Relaxed structures: Fm-3m KF(100) on F-43m GaP(110)

3 cells of KF(100) on 2 of GaP(110), with [011] along [1-10]; the film is strained by +3.0% and −2.9% in the plane and +0.2% along its normal. The learned potential PET-MAD placed the film on the substrate, for up to three pairs of terminations. DFT then relaxed up to 6 Å on each side of the interface, with the rest of the substrate held and the rest of the film rigid, and the same atoms of each slab alone.

The interface (21 F, 20 Ga, 21 K and 20 P atoms), relaxed in r2SCAN+rVV10:
82
Lattice="3.8427 0 0 0 10.8689 0 0 0 50.4" pbc="T T F"
P 3.837 1.202 6.929
P 3.837 6.637 6.929
Ga 1.916 2.338 7.529
Ga 1.916 7.773 7.529
Ga 3.842 0.001 8.979
Ga 3.842 5.435 8.979
P 1.919 4.078 9.065
P 1.919 9.512 9.065
P 3.842 1.336 10.956
Ga 1.922 2.704 10.993
P 3.842 6.77 10.956
Ga 1.922 8.138 10.993
Ga 0 0 12.892
P 1.921 4.076 12.892
Ga 0 5.434 12.892
P 1.921 9.51 12.892
P 0 1.359 14.813
Ga 1.921 2.717 14.813
P 0 6.793 14.813
Ga 1.921 8.152 14.813
Ga 0 0 16.735
P 1.921 4.076 16.735
Ga 0 5.434 16.735
P 1.921 9.51 16.735
P 0 1.359 18.656
Ga 1.921 2.717 18.656
P 0 6.793 18.656
Ga 1.921 8.152 18.656
Ga 0.001 5.393 20.532
Ga 0.002 0.032 20.618
P 1.923 4.03 20.601
P 1.923 9.539 20.563
P 0.003 6.847 22.385
Ga 1.924 8.196 22.49
P 0.002 1.325 22.628
Ga 1.924 2.685 22.574
Ga 0.003 5.159 23.917
Ga 0.003 10.577 24.408
P 1.924 4.05 24.544
P 1.924 9.275 24.521
F 0.007 0.474 26.204
K 1.938 2.141 27.144
K 1.949 5.572 27.574
K 1.959 9.043 27.567
F 0.021 3.764 27.755
F 0.033 7.413 27.806
F 1.951 1.836 30.169
K 0.03 3.72 30.247
F 1.952 9.25 30.207
K 0.031 0.141 30.316
F 1.952 5.55 30.295
K 0.032 7.328 30.311
F 0.031 0.11 32.907
K 1.952 1.922 32.907
F 0.031 3.733 32.907
K 1.952 5.545 32.907
F 0.031 7.356 32.907
K 1.952 9.168 32.907
K 0.031 0.11 35.55
F 1.952 1.922 35.55
K 0.031 3.733 35.55
F 1.952 5.545 35.55
K 0.031 7.356 35.55
F 1.952 9.168 35.55
F 0.031 0.11 38.193
K 1.952 1.922 38.193
F 0.031 3.733 38.193
K 1.952 5.545 38.193
F 0.031 7.356 38.193
K 1.952 9.168 38.193
K 0.04 0.118 40.837
F 1.954 1.927 40.85
K 0.04 3.741 40.837
F 1.954 5.55 40.85
K 0.04 7.364 40.837
F 1.954 9.173 40.85
F 0.031 0.109 43.459
K 1.953 1.921 43.483
F 0.031 3.732 43.459
K 1.953 5.544 43.483
F 0.031 7.355 43.459
K 1.953 9.167 43.483

The strained slab of Fm-3m KF(100) alone (21 F and 21 K atoms), relaxed in r2SCAN+rVV10:
42
Lattice="3.8427 0 0 0 10.8689 0 0 0 30.24" pbc="T T F"
F 0.032 0.109 7.206
K 1.954 1.92 7.187
F 0.032 3.732 7.206
K 1.954 5.543 7.187
F 0.032 7.354 7.206
K 1.954 9.166 7.187
K 0.032 0.109 9.835
F 1.953 1.921 9.826
K 0.032 3.732 9.835
F 1.953 5.544 9.826
K 0.032 7.354 9.835
F 1.953 9.167 9.826
F 0.033 0.108 12.477
K 1.954 1.92 12.477
F 0.033 3.731 12.477
K 1.954 5.543 12.477
F 0.033 7.354 12.477
K 1.954 9.166 12.477
K 0.033 0.108 15.12
F 1.954 1.92 15.12
K 0.033 3.731 15.12
F 1.954 5.543 15.12
K 0.033 7.354 15.12
F 1.954 9.166 15.12
F 0.033 0.108 17.763
K 1.954 1.92 17.763
F 0.033 3.731 17.763
K 1.954 5.543 17.763
F 0.033 7.354 17.763
K 1.954 9.166 17.763
K 0.042 0.116 20.408
F 1.956 1.925 20.42
K 0.042 3.739 20.408
F 1.956 5.548 20.42
K 0.042 7.362 20.408
F 1.956 9.171 20.42
F 0.033 0.107 23.03
F 0.033 3.73 23.03
F 0.033 7.353 23.03
K 1.954 1.92 23.053
K 1.954 5.543 23.053
K 1.954 9.165 23.053
